Relaxed structures: I4/mcm V5Si3(110) on I4/mmm TiAl3(101)

4 cells of V5Si3(110) on 7 of TiAl3(101), with [001] along [10-1]; the film is strained by +1.1% and −0.2% in the plane and −0.1% along its normal. The learned potential PET-MAD placed the film on the substrate, for up to three pairs of terminations. DFT then relaxed up to 6 Å on each side of the interface, with the rest of the substrate held and the rest of the film rigid, and the same atoms of each slab alone.

The interface (84 Al, 48 Si, 28 Ti and 80 V atoms), relaxed in r2SCAN+rVV10:
240
Lattice="0 9.3611 0 -13.3547 4.6806 0 0 0 40.32" pbc="T T F"
Al -9.543 3.541 6.986
Al -5.727 3.541 6.986
Al -1.911 3.541 6.986
Al -11.45 8.221 6.986
Al -7.635 8.221 6.986
Al -3.819 8.221 6.986
Al -0.004 8.221 6.986
Al -3.819 1.861 7.729
Al -0.003 1.861 7.729
Al -9.542 6.541 7.729
Al -5.726 6.541 7.729
Al -1.911 6.541 7.729
Al -11.45 11.222 7.729
Al -7.634 11.222 7.729
Ti -11.449 4.689 8.566
Ti -7.633 4.689 8.566
Ti -3.818 4.689 8.566
Ti -0.002 4.689 8.566
Ti -9.541 9.369 8.566
Ti -5.726 9.369 8.566
Ti -1.91 9.369 8.566
Al -5.726 2.728 9.495
Al -1.91 2.728 9.495
Al -11.45 7.408 9.495
Al -7.634 7.408 9.495
Al -3.818 7.408 9.495
Al -0.003 7.408 9.495
Al -9.542 12.089 9.495
Al -0.002 0.776 10.335
Al -9.541 5.457 10.335
Al -5.725 5.457 10.335
Al -1.909 5.456 10.335
Al -11.448 10.137 10.335
Al -7.633 10.137 10.335
Al -3.817 10.137 10.335
Al -7.634 3.524 11.197
Al -3.818 3.524 11.197
Al -0.003 3.524 11.197
Al -9.542 8.204 11.197
Al -5.726 8.204 11.197
Al -1.91 8.204 11.197
Al -11.45 12.885 11.197
Ti -1.908 1.57 12.061
Ti -11.447 6.251 12.061
Ti -7.631 6.251 12.061
Ti -3.816 6.251 12.061
Ti 0 6.251 12.061
Ti -9.539 10.931 12.061
Ti -5.723 10.931 12.061
Al -9.539 4.299 12.932
Al -5.723 4.299 12.932
Al -1.908 4.299 12.932
Al -11.447 8.98 12.932
Al -7.631 8.98 12.932
Al -3.816 8.98 12.932
Al 0 8.98 12.932
Al -3.816 2.348 13.803
Al 0 2.348 13.803
Al -9.539 7.028 13.803
Al -5.723 7.028 13.803
Al -1.908 7.028 13.803
Al -11.447 11.709 13.803
Al -7.631 11.709 13.803
Al -1.907 9.782 14.621
Al -11.432 5.076 14.67
Al -7.63 5.073 14.656
Al -3.806 5.075 14.685
Al -0.008 5.076 14.685
Al -9.539 9.755 14.656
Al -5.735 9.757 14.67
Ti -5.727 3.123 15.536
Ti -11.441 7.804 15.534
Ti -3.825 7.814 15.518
Ti -13.344 12.493 15.519
Ti -1.905 3.163 15.581
Ti -7.633 7.804 15.557
Ti -9.537 12.484 15.556
Al -5.752 5.838 16.395
Al -13.336 5.888 16.384
Al -9.485 5.856 16.411
Al -1.908 5.89 16.439
Al -11.418 10.52 16.394
Al -7.688 10.537 16.409
Al -3.832 10.571 16.387
Al -1.906 8.759 17.115
Al -7.589 3.918 17.305
Al -3.865 3.947 17.338
Al -13.299 8.623 17.346
Al -9.581 8.599 17.305
Al -5.731 8.566 17.271
Al -11.436 13.249 17.272
Al -11.379 6.559 18.086
Al -3.906 6.641 18.097
Al -5.792 11.24 18.088
Al -13.261 11.322 18.096
Al -1.901 2.003 18.159
Al -7.547 6.618 18.241
Al -9.623 11.3 18.24
Ti -0.001 0.073 18.982
Ti -9.499 4.668 19.022
Ti -7.667 9.345 19.023
Ti -3.808 9.43 18.978
Ti -1.909 4.691 19.125
Ti -5.734 4.722 19.305
Ti -11.433 9.414 19.306
Al -1.905 7.55 19.386
Al -4.05 2.579 19.813
Al -7.614 2.757 19.767
Al -13.088 7.265 19.837
Al -9.562 7.441 19.768
Al -5.532 7.569 19.958
Al -11.64 12.257 19.958
V -6.162 10.384 20.91
V -10.971 5.702 20.951
Si -1.911 1.559 21.144
V -7.467 6.174 21.127
V -9.715 10.86 21.13
Si -8.881 4.082 21.386
Si -1.921 6.274 21.404
V -3.3 8.542 21.365
V -0.533 8.546 21.367
Si -8.302 8.776 21.38
V -3.114 4.069 21.482
V -0.733 4.064 21.483
V -6.17 3.881 22.025
V -11.045 8.57 22.011
V -4.401 6.168 22.07
V -12.795 10.845 22.061
V -4.135 1.524 22.276
V -13.054 6.208 22.285
V -6.084 8.373 22.349
V -11.107 13.059 22.351
Si -6.337 10.866 23.437
Si -6.454 6.1 23.457
Si -10.862 6.192 23.455
V -8.619 7.363 23.471
V -1.92 9.768 23.53
Si -10.75 10.783 23.456
V -8.585 12.043 23.484
V -1.922 2.704 23.558
Si -4.173 3.844 23.579
V -8.649 5.02 23.578
V -1.922 5.04 23.578
V -1.92 7.418 23.597
Si -13.028 8.526 23.58
Si -4.085 8.599 23.636
V -8.559 9.7 23.577
Si -13.11 13.279 23.638
V -6.306 3.849 24.819
V -4.295 6.231 24.816
V -10.898 8.535 24.823
V -6.274 8.537 24.849
V -12.909 10.909 24.818
V -4.268 1.534 24.883
V -10.926 3.856 24.854
V -12.935 6.213 24.884
Si -1.924 1.535 25.739
Si -8.606 3.813 25.726
Si -1.924 6.201 25.738
Si -8.595 8.49 25.723
V -9.977 6.2 25.82
V -7.259 6.182 25.821
V -9.945 10.86 25.82
V -7.222 10.882 25.814
V -3.278 3.876 25.864
V -0.57 3.877 25.864
V -3.266 8.544 25.894
V -0.582 8.543 25.895
Si -5.262 2.695 26.82
Si -11.939 5.035 26.82
Si -5.263 5.036 26.823
Si -11.94 7.376 26.823
Si -5.262 7.375 26.82
Si -11.939 9.715 26.82
Si -5.263 9.716 26.823
Si -11.94 12.057 26.823
V -3.266 1.525 27.807
V -0.581 1.519 27.807
V -9.943 3.866 27.807
V -7.258 3.859 27.807
V -3.266 6.206 27.807
V -0.581 6.199 27.807
V -9.943 8.546 27.807
V -7.258 8.54 27.807
Si -1.923 3.861 27.928
Si -8.601 6.202 27.928
Si -1.923 8.542 27.928
Si -8.601 10.882 27.928
V -4.257 3.864 28.787
V -10.934 6.204 28.787
V -6.269 6.205 28.785
V -12.947 8.545 28.785
V -4.257 8.545 28.787
V -10.934 10.885 28.787
V -6.269 10.885 28.785
V -12.947 13.225 28.785
Si -4.144 1.522 30.103
V -1.928 2.693 30.137
Si -10.821 3.862 30.103
Si -6.385 3.864 30.103
V -8.605 5.033 30.137
V -1.926 5.031 30.136
Si -13.062 6.204 30.103
Si -4.144 6.202 30.103
V -8.603 7.372 30.136
V -1.928 7.374 30.137
Si -10.821 8.543 30.103
Si -6.385 8.545 30.103
V -8.605 9.714 30.137
V -1.926 9.712 30.136
Si -13.062 10.885 30.103
V -8.603 12.052 30.136
V -4.256 3.864 31.408
V -10.933 6.204 31.408
V -6.271 6.206 31.409
V -12.948 8.546 31.409
V -4.256 8.545 31.408
V -10.933 10.885 31.408
V -6.271 10.887 31.409
V -12.948 13.227 31.409
V -3.268 1.524 32.377
V -0.582 1.523 32.376
V -9.945 3.864 32.377
V -7.26 3.863 32.376
Si -1.925 3.864 32.409
Si -8.602 6.204 32.409
V -3.268 6.204 32.377
V -0.582 6.203 32.376
V -9.945 8.544 32.377
V -7.26 8.544 32.376
Si -1.925 8.545 32.409
Si -8.602 10.885 32.409
Si -5.262 2.695 33.394
Si -11.939 5.036 33.394
Si -5.267 5.036 33.388
Si -11.944 7.376 33.388
Si -5.262 7.376 33.394
Si -11.939 9.716 33.394
Si -5.267 9.716 33.388
Si -11.944 12.057 33.388

The strained slab of I4/mcm V5Si3(110) alone (48 Si and 80 V atoms), relaxed in r2SCAN+rVV10:
128
Lattice="0 9.3611 0 -13.3547 4.6806 0 0 0 25.6" pbc="T T F"
Si -1.921 1.524 6.724
Si -8.599 3.873 6.724
Si -1.92 6.215 6.724
Si -8.596 8.553 6.724
V -3.091 3.871 6.833
V -0.751 3.868 6.833
V -9.778 6.214 6.834
V -7.419 6.211 6.834
V -0.734 8.549 6.835
V -3.108 8.552 6.835
V -9.776 10.894 6.834
V -7.42 10.892 6.834
V -4.184 1.528 7.841
V -10.864 3.874 7.838
V -6.336 3.869 7.842
V -13.011 6.204 7.84
V -4.184 6.216 7.84
V -6.331 8.549 7.838
V -10.859 8.554 7.843
V -13.011 10.892 7.84
V -1.921 2.691 9.042
Si -4.113 3.871 9.018
V -8.598 5.033 9.044
V -1.92 5.049 9.042
Si -10.791 6.212 9.021
Si -6.404 6.21 9.021
V -8.597 7.388 9.041
V -1.921 7.373 9.043
Si -13.082 8.548 9.018
Si -4.114 8.552 9.023
V -8.598 9.713 9.044
V -1.92 9.727 9.043
Si -10.791 10.894 9.02
Si -6.405 10.889 9.02
V -8.597 12.069 9.041
Si -13.081 13.229 9.023
V -4.246 1.531 10.316
V -10.923 3.872 10.317
V -6.271 3.869 10.316
V -12.949 6.209 10.316
V -4.246 6.211 10.316
V -6.273 8.549 10.317
V -10.924 8.552 10.316
V -12.949 10.889 10.316
Si -1.92 1.53 11.229
Si -8.597 3.869 11.229
Si -1.92 6.21 11.229
Si -8.598 8.55 11.229
V -3.273 3.87 11.354
V -0.569 3.87 11.354
V -9.95 6.21 11.355
V -7.246 6.21 11.355
V -3.273 8.55 11.356
V -0.569 8.551 11.356
V -9.95 10.89 11.355
V -7.246 10.891 11.355
Si -5.259 2.7 12.315
Si -11.936 5.04 12.315
Si -5.26 5.041 12.319
Si -11.937 7.382 12.319
Si -5.259 7.381 12.315
Si -11.936 9.721 12.315
Si -5.26 9.722 12.319
Si -11.937 12.062 12.319
V -3.263 1.531 13.303
V -0.578 1.524 13.303
V -9.94 3.871 13.303
V -7.255 3.865 13.303
V -3.263 6.211 13.303
V -0.578 6.205 13.303
V -7.255 8.545 13.303
V -9.94 8.552 13.303
Si -1.92 3.867 13.423
Si -8.598 6.207 13.423
Si -1.92 8.547 13.423
Si -8.598 10.888 13.423
V -4.254 3.87 14.282
V -10.931 6.21 14.282
V -6.266 6.21 14.28
V -12.943 8.55 14.28
V -4.254 8.55 14.282
V -10.931 10.89 14.282
V -6.266 10.89 14.28
V -12.943 13.231 14.28
Si -4.141 1.527 15.598
V -1.925 2.699 15.632
Si -10.818 3.868 15.598
Si -6.382 3.87 15.598
V -8.602 5.039 15.632
V -1.923 5.037 15.632
Si -13.059 6.21 15.598
Si -4.141 6.208 15.598
V -8.6 7.377 15.632
V -1.925 7.379 15.632
Si -10.818 8.548 15.598
Si -6.382 8.55 15.598
V -8.602 9.719 15.632
V -1.923 9.717 15.632
Si -13.059 10.89 15.598
V -8.6 12.058 15.632
V -4.253 3.87 16.903
V -10.93 6.21 16.903
V -6.268 6.212 16.904
V -12.945 8.552 16.904
V -4.253 8.55 16.903
V -10.93 10.89 16.903
V -6.268 10.892 16.904
V -12.945 13.233 16.904
V -3.265 1.529 17.872
V -0.579 1.528 17.871
V -9.942 3.869 17.872
V -7.257 3.869 17.871
Si -1.922 3.869 17.904
Si -8.599 6.21 17.904
V -3.265 6.21 17.872
V -0.579 6.209 17.871
V -9.942 8.55 17.872
V -7.257 8.549 17.871
Si -1.922 8.55 17.904
Si -8.599 10.89 17.904
Si -5.259 2.701 18.889
Si -11.936 5.041 18.889
Si -5.264 5.042 18.883
Si -11.941 7.382 18.883
Si -5.259 7.381 18.889
Si -11.936 9.722 18.889
Si -5.264 9.722 18.883
Si -11.941 12.062 18.883

The interface (84 Al, 48 Si, 28 Ti and 80 V atoms), relaxed in r2SCAN+rVV10:
240
Lattice="0 9.3611 0 -13.3547 4.6806 0 0 0 40.32" pbc="T T F"
Al -9.543 3.541 6.875
Al -5.727 3.541 6.875
Al -1.911 3.541 6.875
Al -11.45 8.221 6.875
Al -7.635 8.221 6.875
Al -3.819 8.221 6.875
Al -0.004 8.221 6.875
Al -3.819 1.861 7.618
Al -0.003 1.861 7.618
Al -9.542 6.541 7.618
Al -5.726 6.541 7.618
Al -1.911 6.541 7.618
Al -11.45 11.222 7.618
Al -7.634 11.222 7.618
Ti -11.449 4.689 8.455
Ti -7.633 4.689 8.455
Ti -3.818 4.689 8.455
Ti -0.002 4.689 8.455
Ti -9.541 9.369 8.455
Ti -5.726 9.369 8.455
Ti -1.91 9.369 8.455
Al -5.726 2.728 9.384
Al -1.91 2.728 9.384
Al -11.45 7.408 9.384
Al -7.634 7.408 9.384
Al -3.818 7.408 9.384
Al -0.003 7.408 9.384
Al -9.542 12.089 9.384
Al -0.002 0.776 10.225
Al -9.541 5.457 10.225
Al -5.725 5.457 10.225
Al -1.909 5.456 10.225
Al -11.448 10.137 10.225
Al -7.633 10.137 10.225
Al -3.817 10.137 10.225
Al -7.634 3.524 11.087
Al -3.818 3.524 11.087
Al -0.003 3.524 11.087
Al -9.542 8.204 11.087
Al -5.726 8.204 11.087
Al -1.91 8.204 11.087
Al -11.45 12.885 11.087
Ti -1.908 1.57 11.95
Ti -11.447 6.251 11.95
Ti -7.631 6.251 11.95
Ti -3.816 6.251 11.95
Ti 0 6.251 11.95
Ti -9.539 10.931 11.95
Ti -5.723 10.931 11.95
Al -9.539 4.299 12.821
Al -5.723 4.299 12.821
Al -1.908 4.299 12.821
Al -11.447 8.98 12.821
Al -7.631 8.98 12.821
Al -3.816 8.98 12.821
Al 0 8.98 12.821
Al -3.816 2.348 13.692
Al 0 2.348 13.692
Al -9.539 7.028 13.692
Al -5.723 7.028 13.692
Al -1.908 7.028 13.692
Al -11.447 11.709 13.692
Al -7.631 11.709 13.692
Al -0.002 5.079 14.541
Al -1.935 9.766 14.512
Al -11.398 5.079 14.554
Al -7.641 5.077 14.579
Al -3.833 5.074 14.558
Al -9.501 9.764 14.553
Al -5.755 9.766 14.595
Ti -1.916 3.139 15.39
Ti -11.423 7.812 15.406
Ti -3.869 7.803 15.427
Ti -13.348 12.488 15.382
Ti -5.744 3.132 15.471
Ti -7.61 7.798 15.475
Ti -9.527 12.494 15.461
Al -13.344 5.838 16.162
Al -11.412 10.52 16.241
Al -5.752 5.84 16.335
Al -1.922 5.85 16.272
Al -3.84 10.554 16.293
Al -9.509 5.885 16.395
Al -7.663 10.582 16.412
Al -1.932 8.583 17.001
Al -13.346 8.598 17.11
Al -9.488 8.63 17.137
Al -11.467 13.259 17.135
Al -3.779 3.962 17.163
Al -7.665 3.994 17.253
Al -5.755 8.572 17.278
Al -1.798 1.968 17.867
Al -13.299 11.269 17.906
Al -11.569 6.609 17.956
Al -3.849 6.622 18.028
Al -5.717 11.325 18.121
Al -9.738 11.329 18.152
Al -7.503 6.597 18.279
Ti -0.114 9.343 18.683
Ti -11.369 9.311 18.773
Ti -3.646 9.347 18.855
Ti -5.621 4.656 19.042
Ti -1.819 4.696 19.032
Ti -9.822 4.661 19.178
Ti -7.754 9.341 19.192
Al -9.645 7.34 19.499
Al -1.857 7.456 19.466
Al -3.546 2.648 19.552
Al -7.85 2.874 19.624
Al -13.275 7.427 19.825
Al -12.041 12.216 20.024
Al -5.455 7.299 20.08
Si -12.068 5.338 20.546
Si -5.521 9.85 20.497
Si -12.783 9.887 20.586
Si -5.678 2.903 20.78
V -7.731 6.327 21.296
V -10.109 10.966 21.288
Si -2.366 6.284 21.549
Si -8.986 8.645 21.515
V -3.559 8.648 21.511
V -0.907 8.754 21.492
Si -2.3 1.614 21.583
Si -8.971 3.999 21.595
V -1.216 3.98 21.64
V -3.652 4.072 21.625
V -10.223 6.316 21.728
V -7.569 10.812 21.674
V -11.396 8.574 22.277
V -13.329 6.35 22.428
V -6.599 8.566 22.35
V -4.684 6.285 22.478
V -11.337 13.25 22.466
V -6.646 4.083 22.585
V -4.652 10.973 22.565
V -13.321 11.13 22.576
Si -6.841 6.354 23.706
Si -11.13 10.916 23.675
V -2.316 2.816 23.831
Si -0.068 3.97 23.79
V -9.015 5.148 23.816
V -2.291 5.163 23.807
V -9.021 7.48 23.774
V -2.29 7.506 23.796
Si -4.529 8.617 23.774
Si -0.104 8.755 23.795
V -8.94 9.805 23.767
V -2.343 9.845 23.817
V -8.969 12.151 23.787
Si -4.515 3.987 23.858
Si -11.265 6.302 23.855
Si -6.74 11.018 23.882
V -4.616 1.632 25.122
V -0.006 1.643 25.136
V -6.676 3.999 25.118
V -4.671 6.317 25.084
V -6.654 8.627 25.095
V -11.316 8.676 25.098
V -13.311 11.015 25.067
V -11.313 13.289 25.079
Si -2.313 1.637 26.007
Si -8.998 3.962 25.987
Si -2.31 6.33 25.979
Si -8.988 8.649 25.972
V -3.659 3.986 26.135
V -0.958 3.981 26.1
V -10.335 6.323 26.112
V -7.64 6.323 26.09
V -3.664 8.644 26.094
V -0.959 8.665 26.111
V -10.343 10.978 26.073
V -7.653 10.984 26.125
Si -5.65 2.805 27.075
Si -12.327 5.145 27.075
Si -5.651 5.146 27.079
Si -12.328 7.487 27.079
Si -5.65 7.485 27.075
Si -12.327 9.826 27.075
Si -5.651 9.827 27.079
Si -12.328 12.167 27.079
V -3.654 1.636 28.063
V -0.969 1.629 28.063
V -10.332 3.976 28.063
V -7.646 3.969 28.063
V -3.654 6.316 28.063
V -0.969 6.31 28.063
V -7.646 8.65 28.063
V -10.332 8.656 28.063
Si -2.312 3.97 28.189
Si -8.99 6.31 28.189
Si -2.312 8.65 28.189
Si -8.99 10.991 28.189
V -6.651 6.327 29.05
V -13.328 8.667 29.05
V -6.651 11.007 29.05
V -13.328 13.348 29.05
V -4.653 3.963 29.051
V -11.331 6.303 29.051
V -4.653 8.644 29.051
V -11.331 10.984 29.051
Si -4.518 1.587 30.358
Si -0.111 1.68 30.357
V -2.332 2.804 30.404
Si -11.195 3.927 30.358
Si -6.788 4.02 30.357
V -9.009 5.145 30.404
V -2.297 5.14 30.398
Si -4.518 6.267 30.358
Si -0.111 6.36 30.357
V -8.974 7.48 30.398
V -2.332 7.485 30.404
Si -11.195 8.608 30.358
Si -6.788 8.7 30.357
V -9.009 9.825 30.404
V -2.297 9.821 30.398
V -8.974 12.161 30.398
V -4.648 3.908 31.629
V -11.325 6.248 31.629
V -6.654 6.386 31.633
V -4.648 8.588 31.629
V -13.331 8.727 31.633
V -11.325 10.928 31.629
V -6.654 11.067 31.633
V -13.331 13.407 31.633
V -3.664 1.625 32.625
V -0.965 1.644 32.622
V -10.342 3.966 32.625
V -7.642 3.984 32.622
V -3.664 6.306 32.625
V -0.965 6.324 32.622
V -10.342 8.646 32.625
V -7.642 8.665 32.622
Si -2.314 3.979 32.659
Si -8.991 6.319 32.659
Si -2.314 8.659 32.659
Si -8.991 10.999 32.659
Si -5.655 5.143 33.514
Si -12.333 7.484 33.514
Si -5.655 9.824 33.514
Si -12.333 12.164 33.514

The strained slab of I4/mcm V5Si3(110) alone (48 Si and 80 V atoms), relaxed in r2SCAN+rVV10:
128
Lattice="0 9.3611 0 -13.3547 4.6806 0 0 0 26.88" pbc="T T F"
Si -5.678 2.83 6.976
Si -5.66 9.823 6.996
Si -12.305 5.134 7.089
Si -12.363 9.815 7.078
Si -2.297 1.683 7.936
Si -9.026 3.951 7.909
V -3.696 4.027 7.939
V -1.02 4.02 7.948
Si -2.354 6.365 7.885
Si -9.013 8.634 7.908
V -3.677 8.67 7.944
V -10.359 10.983 7.928
V -10.309 6.315 7.957
V -7.721 6.282 7.959
V -0.988 8.685 7.95
V -7.672 10.991 7.976
V -4.601 1.679 8.925
V -6.697 4.022 8.896
V -13.345 6.439 8.915
V 0 6.445 8.92
V -11.324 8.557 8.925
V -6.682 8.588 8.901
V -11.335 13.218 8.949
V -4.644 6.37 9.006
V -2.32 2.862 10.211
Si -4.543 4.008 10.199
Si -0.128 4.061 10.196
V -9.01 5.126 10.196
V -2.349 5.19 10.182
Si -11.214 6.257 10.203
Si -6.832 6.305 10.198
V -9.026 7.465 10.204
V -2.325 7.54 10.185
Si -4.533 8.703 10.2
Si -0.125 8.737 10.206
V -8.974 9.812 10.178
V -2.327 9.865 10.205
Si -11.194 10.932 10.196
Si -6.762 10.995 10.202
V -8.995 12.141 10.193
V -4.648 1.66 11.522
V -11.327 3.972 11.502
V -6.675 3.988 11.501
V -13.351 6.341 11.505
V -4.656 6.344 11.486
V -11.334 8.667 11.502
V -6.672 8.651 11.497
V -13.345 11.023 11.493
Si -2.322 1.671 12.393
Si -9 3.965 12.387
Si -2.323 6.352 12.381
Si -9.001 8.657 12.383
V -3.67 3.993 12.512
V -0.977 4.006 12.509
V -10.346 6.316 12.509
V -7.656 6.325 12.517
V -3.668 8.68 12.514
V -0.978 8.687 12.513
V -10.352 10.995 12.511
V -7.65 11.004 12.501
Si -5.662 2.82 13.477
Si -12.339 5.16 13.477
Si -5.663 5.161 13.48
Si -12.34 7.502 13.48
Si -5.662 7.5 13.477
Si -12.339 9.841 13.477
Si -5.663 9.842 13.48
Si -12.34 12.182 13.48
V -0.981 1.644 14.464
V -3.666 1.651 14.464
V -10.343 3.991 14.464
V -7.658 3.984 14.464
V -3.666 6.331 14.464
V -0.981 6.325 14.464
V -10.343 8.671 14.464
V -7.658 8.665 14.464
Si -2.324 3.985 14.59
Si -9.002 6.325 14.59
Si -2.324 8.665 14.59
Si -9.002 11.005 14.59
V -4.665 3.978 15.453
V -11.342 6.318 15.453
V -6.662 6.342 15.451
V -13.34 8.682 15.451
V -4.665 8.659 15.453
V -11.342 10.999 15.453
V -6.662 11.022 15.451
V -13.34 13.363 15.451
Si -4.53 1.602 16.759
Si -0.122 1.695 16.758
V -2.344 2.82 16.806
Si -11.207 3.942 16.759
Si -6.8 4.035 16.758
V -9.021 5.16 16.806
V -2.309 5.155 16.8
Si -4.53 6.282 16.759
Si -0.122 6.375 16.758
V -8.986 7.495 16.8
V -2.344 7.5 16.806
Si -11.207 8.623 16.759
Si -6.8 8.715 16.758
V -9.021 9.84 16.806
V -2.309 9.836 16.8
V -8.986 12.176 16.8
V -4.66 3.922 18.031
V -11.337 6.263 18.031
V -6.666 6.401 18.035
V -4.66 8.603 18.031
V -13.343 8.742 18.035
V -11.337 10.943 18.031
V -6.666 11.082 18.035
V -13.343 13.422 18.035
V -3.676 1.64 19.027
V -0.977 1.659 19.024
V -10.354 3.981 19.027
V -7.654 3.999 19.024
V -3.676 6.321 19.027
V -0.977 6.339 19.024
V -10.354 8.661 19.027
V -7.654 8.68 19.024
Si -2.326 3.994 19.061
Si -9.003 6.334 19.061
Si -2.326 8.674 19.061
Si -9.003 11.014 19.061
Si -5.667 5.158 19.915
Si -12.345 7.498 19.915
Si -5.667 9.839 19.915
Si -12.345 12.179 19.915
